Relaxed surfaces of CdBeTe2 (I-42d)

Miller indices refer to the conventional cell with roughly a = 6.1 Å, c = 11.8 Å. A slab's termination, or an adsorbate's site, needn't be the most stable one. Unless it was free, the lattice is the bulk crystal's, which may come from another functional.

A (114) slab (10 Be, 10 Cd and 20 Te atoms), relaxed in r2SCAN+rVV10 with the first 12 atoms held:
40
Lattice="8.6851 0 0 4.3426 10.4921 0 0 0 26.807" pbc="T T F"
Te 4.561 6.106 12.063
Cd 4.343 3.303 12.185
Be 8.685 3.303 12.185
Te 8.467 5.745 12.308
Te 10.638 9.555 13.281
Be 6.514 6.752 13.403
Cd 10.856 6.752 13.403
Te 6.732 9.194 13.526
Te 8.903 2.512 14.499
Cd 4.343 10.2 14.622
Be 8.685 10.2 14.622
Te 4.124 2.151 14.744
Te 9.09 2.949 6.969
Cd 8.739 0.647 8.229
Te 6.304 6.389 8.243
Te 11.083 5.998 8.439
Be 1.748 3.803 8.772
Cd 7.052 3.852 8.766
Te 8.984 9.782 9.434
Be 4.373 6.69 9.673
Cd 8.704 6.985 9.697
Te 4.17 9.208 10.034
Te 1.956 2.628 10.846
Cd 6.715 10.257 10.929
Be 10.787 10.279 10.946
Te 6.732 2.278 11.053
Te 6.39 5.952 15.717
Be 2.188 3.161 15.888
Cd 6.496 3.111 15.961
Te 11.016 5.64 15.961
Be 4.321 6.772 16.459
Te 8.945 9.301 16.909
Te 4.241 9.025 17.296
Cd 8.717 6.475 17.472
Cd 2.247 0.064 17.697
Be 10.96 10.347 17.662
Te 2.088 2.683 18.274
Te 6.528 2.003 18.537
Be 8.526 3.295 18.858
Te 8.169 5.366 19.835
